Relaxed structures: Im-3m Li(110) on P6/mmm ThIr5(10-10)

16 cells of Li(110) on 6 of ThIr5(10-10), with [2-21] along [1-210]; the film is strained by +2.8% and −2.2% in the plane and −0.6% along its normal. The learned potential PET-MAD placed the film on the substrate, for up to three pairs of terminations. DFT then relaxed up to 6 Å on each side of the interface, with the rest of the substrate held and the rest of the film rigid, and the same atoms of each slab alone.

The interface (Ir90Li80Th18), relaxed in r2SCAN+rVV10:
188
Lattice="0 10.5621 0 -12.9983 -5.281 0 0 0 35.84" pbc="T T F"
Ir -10.835 0.151 6.529
Ir -6.502 0.151 6.529
Ir -2.169 0.151 6.529
Ir -10.835 5.432 6.529
Ir -6.502 5.432 6.529
Ir -2.169 5.432 6.529
Th -8.703 -2.879 6.78
Th -8.703 2.402 6.78
Th -4.371 2.402 6.78
Th -0.038 2.402 6.78
Th -4.371 7.683 6.78
Th -0.038 7.683 6.78
Ir -8.669 -0.2 7.949
Ir -4.336 -0.2 7.949
Ir -8.669 5.081 7.949
Ir -4.336 5.081 7.949
Ir -0.003 5.081 7.949
Ir -0.003 10.362 7.949
Ir -10.84 -1.604 8.555
Ir -6.508 -1.604 8.555
Ir -10.84 3.677 8.555
Ir -6.508 3.677 8.555
Ir -2.175 3.677 8.555
Ir -2.175 8.958 8.555
Ir -10.841 -4.264 8.99
Ir -10.841 1.017 8.99
Ir -6.508 1.017 8.99
Ir -2.176 1.017 8.99
Ir -6.508 6.298 8.99
Ir -2.176 6.298 8.99
Ir -8.669 -2.751 9.615
Ir -8.669 2.53 9.615
Ir -4.336 2.53 9.615
Ir -0.003 2.53 9.615
Ir -4.336 7.811 9.615
Ir -0.003 7.811 9.615
Ir -10.839 -2.598 11.04
Ir -6.507 -2.598 11.04
Ir -10.839 2.683 11.04
Ir -6.507 2.683 11.04
Ir -2.174 2.683 11.04
Ir -2.174 7.964 11.04
Th -8.723 -0.062 11.128
Th -4.39 -0.062 11.128
Th -8.723 5.22 11.128
Th -4.39 5.22 11.128
Th -0.057 5.22 11.128
Th -0.057 10.501 11.128
Ir -8.665 -2.64 12.58
Ir -8.665 2.64 12.58
Ir -4.333 2.64 12.58
Ir 0 2.64 12.58
Ir -4.333 7.922 12.58
Ir 0 7.922 12.58
Ir -10.832 -3.961 13.342
Ir -10.832 -1.32 13.342
Ir -6.499 -1.32 13.342
Ir -10.832 1.32 13.342
Ir -6.499 1.32 13.342
Ir -2.166 1.32 13.342
Ir -10.832 3.961 13.342
Ir -6.499 3.961 13.342
Ir -2.166 3.961 13.342
Ir -6.499 6.601 13.342
Ir -2.166 6.601 13.342
Ir -2.166 9.242 13.342
Ir -4.335 -0.026 14.028
Ir -8.661 5.235 14.032
Ir 0 5.253 14.033
Ir -12.991 -5.275 14.315
Ir -8.669 0.023 14.333
Ir -4.33 5.283 14.332
Th -8.679 -2.776 15.491
Th -4.336 2.519 15.522
Th -0.014 7.784 15.541
Th -12.994 -2.536 15.573
Th -8.665 2.747 15.598
Th -4.342 8.023 15.57
Ir -11.026 0.03 15.715
Ir -6.324 0.022 15.703
Ir -2.346 0.009 15.691
Ir -10.636 5.304 15.714
Ir -6.685 5.322 15.738
Ir -1.98 5.306 15.716
Ir -12.992 5.214 16.841
Ir -8.671 -0.066 16.865
Ir -4.334 5.252 16.864
Ir -4.317 -0.057 17.534
Ir -8.662 5.222 17.58
Ir -0.016 5.261 17.598
Ir -11.064 -3.925 17.926
Ir -10.702 -1.38 17.881
Ir -6.64 -1.381 17.883
Ir -1.933 1.349 17.894
Ir -10.624 1.365 17.928
Ir -6.716 1.371 17.91
Ir -10.982 3.895 17.896
Ir -6.342 3.905 17.916
Ir -2.292 3.874 17.864
Ir -2.017 9.164 17.877
Ir -6.239 6.649 18.02
Ir -2.405 6.628 17.957
Ir -8.668 -2.93 18.35
Ir -4.325 2.296 18.427
Ir -0.011 7.607 18.508
Ir -12.989 -2.37 18.687
Ir -8.662 2.925 18.744
Ir -4.326 8.253 18.74
Li -4.169 4.784 19.4
Li -0.029 10.43 19.449
Li -8.71 0.148 19.494
Li -5.646 -0.015 19.822
Li -2.989 0.043 19.813
Li -10.027 5.277 19.85
Li -11.65 -0.032 19.897
Li -1.335 5.243 19.927
Li -7.383 5.279 19.876
Li -10.411 -2.567 20.188
Li -6.169 2.65 20.223
Li -2.414 2.62 20.198
Li -11.094 2.697 20.237
Li -2.038 7.974 20.223
Li -7.205 -2.325 20.31
Li -5.086 6.695 20.53
Li -12.817 -3.056 21.234
Li -8.546 3.006 21.422
Li -4.212 -1.567 21.834
Li -0.292 7.734 22.408
Li -4.526 1.454 22.466
Li -7.221 0.093 22.555
Li -1.615 0.079 22.6
Li -5.637 4.475 22.628
Li -11.339 4.736 22.591
Li -8.647 5.902 22.578
Li -3.043 6.213 22.643
Li -9.635 -1.777 22.742
Li -12.823 -0.493 22.683
Li -10.374 1.163 22.695
Li -2.373 3.362 22.836
Li -6.399 7.549 22.949
Li -10.419 -4.019 25.047
Li -7.981 -2.369 25.047
Li -11.231 -1.049 25.047
Li -5.544 -0.719 25.047
Li -8.794 0.601 25.047
Li -3.107 0.931 25.047
Li -12.043 1.922 25.047
Li -6.357 2.252 25.047
Li -0.67 2.582 25.047
Li -9.606 3.572 25.047
Li -3.92 3.902 25.047
Li -12.856 4.892 25.047
Li -7.169 5.222 25.047
Li -1.482 5.552 25.047
Li -4.732 6.873 25.047
Li -2.295 8.523 25.047
Li -12.047 -3.365 27.451
Li -9.61 -1.715 27.451
Li -3.923 -1.385 27.451
Li -12.86 -0.395 27.451
Li -7.173 -0.064 27.451
Li -1.486 0.266 27.451
Li -10.422 1.256 27.451
Li -4.736 1.586 27.451
Li -7.985 2.906 27.451
Li -2.299 3.236 27.451
Li -11.235 4.226 27.451
Li -5.548 4.556 27.451
Li -8.798 5.877 27.451
Li -3.111 6.207 27.451
Li -6.36 7.527 27.451
Li -0.674 7.857 27.451
Li -10.426 -4.018 29.801
Li -7.989 -2.367 29.801
Li -11.238 -1.047 29.801
Li -5.551 -0.717 29.801
Li -8.801 0.603 29.801
Li -3.114 0.933 29.801
Li -12.05 1.924 29.801
Li -6.364 2.254 29.801
Li -0.677 2.584 29.801
Li -9.613 3.574 29.801
Li -3.927 3.904 29.801
Li -12.863 4.894 29.801
Li -7.176 5.224 29.801
Li -1.49 5.554 29.801
Li -4.739 6.875 29.801
Li -2.302 8.525 29.801

The strained slab of Im-3m Li(110) alone (Li80), relaxed in r2SCAN+rVV10:
80
Lattice="0 10.5621 0 -12.9983 -5.281 0 0 0 23.04" pbc="T T F"
Li -10.274 -4.073 6.769
Li -7.837 -2.423 6.769
Li -11.086 -1.102 6.769
Li -5.4 -0.772 6.769
Li -8.649 0.548 6.769
Li -2.962 0.878 6.769
Li -11.899 1.868 6.769
Li -6.212 2.198 6.769
Li -0.525 2.528 6.769
Li -9.462 3.518 6.769
Li -3.775 3.848 6.769
Li -12.711 4.839 6.769
Li -7.024 5.169 6.769
Li -1.338 5.499 6.769
Li -4.587 6.819 6.769
Li -2.15 8.469 6.769
Li -11.894 -3.419 9.117
Li -9.457 -1.768 9.117
Li -3.77 -1.438 9.117
Li -12.706 -0.448 9.117
Li -7.02 -0.118 9.117
Li -1.333 0.212 9.117
Li -10.269 1.202 9.117
Li -4.582 1.532 9.117
Li -7.832 2.853 9.117
Li -2.145 3.183 9.117
Li -11.082 4.173 9.117
Li -5.395 4.503 9.117
Li -8.644 5.823 9.117
Li -2.958 6.153 9.117
Li -6.207 7.473 9.117
Li -0.52 7.803 9.117
Li -10.267 -4.076 11.517
Li -7.829 -2.425 11.517
Li -11.079 -1.105 11.517
Li -5.392 -0.775 11.517
Li -8.642 0.545 11.517
Li -2.955 0.875 11.517
Li -11.891 1.865 11.517
Li -6.205 2.195 11.517
Li -0.518 2.526 11.517
Li -9.454 3.516 11.517
Li -3.768 3.846 11.517
Li -12.704 4.836 11.517
Li -7.017 5.166 11.517
Li -1.33 5.496 11.517
Li -4.58 6.816 11.517
Li -2.143 8.467 11.517
Li -11.895 -3.421 13.921
Li -9.458 -1.771 13.921
Li -3.771 -1.441 13.921
Li -12.708 -0.451 13.921
Li -7.021 -0.121 13.921
Li -1.334 0.209 13.921
Li -10.27 1.199 13.921
Li -4.584 1.529 13.921
Li -7.833 2.85 13.921
Li -2.147 3.18 13.921
Li -11.083 4.17 13.921
Li -5.396 4.5 13.921
Li -8.646 5.82 13.921
Li -2.959 6.15 13.921
Li -6.208 7.471 13.921
Li -0.522 7.801 13.921
Li -10.274 -4.074 16.271
Li -7.837 -2.423 16.271
Li -11.086 -1.103 16.271
Li -5.399 -0.773 16.271
Li -8.649 0.547 16.271
Li -2.962 0.877 16.271
Li -11.899 1.867 16.271
Li -6.212 2.197 16.271
Li -0.525 2.528 16.271
Li -9.461 3.518 16.271
Li -3.775 3.848 16.271
Li -12.711 4.838 16.271
Li -7.024 5.168 16.271
Li -1.337 5.498 16.271
Li -4.587 6.818 16.271
Li -2.15 8.469 16.271

The interface (Ir90Li80Th18), relaxed in r2SCAN+rVV10:
188
Lattice="0 10.5621 0 -12.9983 -5.281 0 0 0 38.4" pbc="T T F"
Ir -8.665 -0.012 7.576
Ir -4.333 -0.012 7.576
Ir -8.665 5.269 7.576
Ir -4.333 5.269 7.576
Ir 0 5.269 7.576
Ir 0 10.55 7.576
Ir -10.831 -4.037 8.059
Ir -10.831 -1.262 8.056
Ir -6.498 -1.262 8.056
Ir -10.831 1.244 8.059
Ir -6.498 1.244 8.059
Ir -2.165 1.244 8.059
Ir -10.831 4.019 8.056
Ir -6.498 4.019 8.056
Ir -2.165 4.019 8.056
Ir -6.498 6.525 8.059
Ir -2.165 6.525 8.059
Ir -2.165 9.3 8.056
Ir -8.666 -2.652 8.224
Ir -8.666 2.629 8.224
Ir -4.333 2.629 8.224
Ir 0 2.629 8.224
Ir -4.333 7.91 8.224
Ir 0 7.91 8.224
Ir -10.832 -2.642 10.209
Ir -10.832 2.639 10.209
Ir -6.499 2.639 10.209
Ir -2.166 2.639 10.209
Ir -6.499 7.92 10.209
Ir -2.166 7.92 10.209
Th -8.685 -0.007 10.376
Th -4.352 -0.007 10.376
Th -0.019 -0.007 10.376
Th -8.685 5.274 10.376
Th -4.352 5.274 10.376
Th -0.019 5.274 10.376
Ir -12.996 -2.644 11.724
Ir -8.663 -2.644 11.724
Ir -12.996 2.637 11.724
Ir -8.663 2.637 11.724
Ir -4.33 2.637 11.724
Ir -4.33 7.918 11.724
Ir -10.832 -3.961 12.52
Ir -10.832 -1.32 12.52
Ir -6.499 -1.32 12.52
Ir -10.832 1.32 12.52
Ir -6.499 1.32 12.52
Ir -2.166 1.32 12.52
Ir -10.832 3.961 12.52
Ir -6.499 3.961 12.52
Ir -2.166 3.961 12.52
Ir -6.499 6.601 12.52
Ir -2.166 6.601 12.52
Ir -2.166 9.242 12.52
Ir -8.665 0 13.282
Ir -4.333 0 13.282
Ir 0 0 13.282
Ir -8.665 5.281 13.282
Ir -4.333 5.281 13.282
Ir 0 5.281 13.282
Th -8.668 -2.652 14.748
Th -12.993 -2.659 14.773
Ir -10.837 0.01 14.828
Ir -6.494 -0.004 14.83
Ir -2.159 0.001 14.837
Th -12.995 2.639 14.754
Th -4.331 2.644 14.751
Th -8.66 2.651 14.771
Ir -2.176 5.291 14.839
Th -4.337 7.905 14.775
Ir -10.824 5.278 14.853
Ir -6.503 5.291 14.855
Ir -8.665 -0.013 16.237
Ir -4.329 0.001 16.249
Ir -0.003 5.292 16.247
Ir -12.996 5.236 16.282
Ir -8.666 5.288 16.303
Ir -4.335 5.267 16.293
Ir -10.843 -1.365 17.066
Ir -6.485 -1.371 17.082
Ir -10.825 1.33 17.12
Ir -6.509 1.327 17.107
Ir -2.142 1.327 17.132
Ir -6.501 3.928 17.149
Ir -2.151 3.924 17.094
Ir -2.184 6.612 17.143
Ir -2.186 9.201 17.102
Ir -10.872 -3.966 17.183
Ir -10.804 3.927 17.159
Ir -6.488 6.596 17.197
Ir -8.676 -2.697 17.953
Ir -4.322 2.624 17.985
Ir -12.992 2.664 18.02
Ir -12.997 -2.636 18.052
Ir -8.654 2.626 18.051
Ir -4.348 7.878 18.078
Th -8.675 -0.061 19.02
Th -4.304 -0.022 19.058
Th -0.001 0.003 19.119
Th -4.357 5.209 19.143
Th -0.061 5.325 19.059
Th -8.663 5.266 19.159
Ir -10.807 -2.58 19.467
Ir -6.564 -2.543 19.501
Ir -10.819 2.567 19.5
Ir -6.464 2.613 19.469
Ir -2.173 2.666 19.477
Ir -2.161 7.953 19.483
Li -4.408 7.945 20.844
Li -12.889 -2.358 20.881
Li -8.537 2.35 20.941
Li -4.376 2.373 20.992
Li -12.963 2.645 20.965
Li -8.803 -2.438 21.07
Li -10.855 0.608 21.403
Li -6.535 -0.567 21.453
Li -11.033 -4.003 21.568
Li -1.892 1.319 21.595
Li -2.17 6.584 21.606
Li -2.289 9.3 21.648
Li -10.646 3.759 21.706
Li -6.46 3.865 21.69
Li -2.237 3.937 21.661
Li -6.59 6.726 21.699
Li -10.837 -1.614 23.306
Li -8.61 0.299 23.613
Li -5.987 1.66 23.553
Li -12.585 4.824 23.604
Li -4.832 -1.304 23.657
Li -4.173 6.384 23.662
Li -11.579 1.856 23.82
Li -0.336 2.297 23.847
Li -0.788 5.236 23.809
Li -9.61 6.071 23.818
Li -7.484 -2.426 23.893
Li -8.905 3.24 23.865
Li -3.65 3.523 23.915
Li -2.799 0.595 24.025
Li -1.724 8.153 24.018
Li -6.652 5.046 24.128
Li -11.555 -3.662 26.252
Li -9.118 -2.012 26.252
Li -12.368 -0.691 26.252
Li -6.681 -0.361 26.252
Li -0.994 -0.031 26.252
Li -9.931 0.959 26.252
Li -4.244 1.289 26.252
Li -7.493 2.61 26.252
Li -1.807 2.94 26.252
Li -10.743 3.93 26.252
Li -5.056 4.26 26.252
Li -8.306 5.58 26.252
Li -2.619 5.91 26.252
Li -5.869 7.23 26.252
Li -0.182 7.561 26.252
Li -3.431 8.881 26.252
Li -7.497 -2.677 28.656
Li -10.747 -1.357 28.656
Li -5.06 -1.027 28.656
Li -8.309 0.293 28.656
Li -2.623 0.623 28.656
Li -11.559 1.613 28.656
Li -5.872 1.944 28.656
Li -0.186 2.274 28.656
Li -9.122 3.264 28.656
Li -3.435 3.594 28.656
Li -12.371 4.584 28.656
Li -6.685 4.914 28.656
Li -0.998 5.244 28.656
Li -9.934 6.234 28.656
Li -4.247 6.565 28.656
Li -1.81 8.215 28.656
Li -11.562 -3.66 31.006
Li -9.125 -2.01 31.006
Li -12.375 -0.689 31.006
Li -6.688 -0.359 31.006
Li -1.001 -0.029 31.006
Li -9.938 0.961 31.006
Li -4.251 1.291 31.006
Li -7.5 2.611 31.006
Li -1.814 2.942 31.006
Li -10.75 3.932 31.006
Li -5.063 4.262 31.006
Li -8.313 5.582 31.006
Li -2.626 5.912 31.006
Li -5.876 7.232 31.006
Li -0.189 7.563 31.006
Li -3.438 8.883 31.006
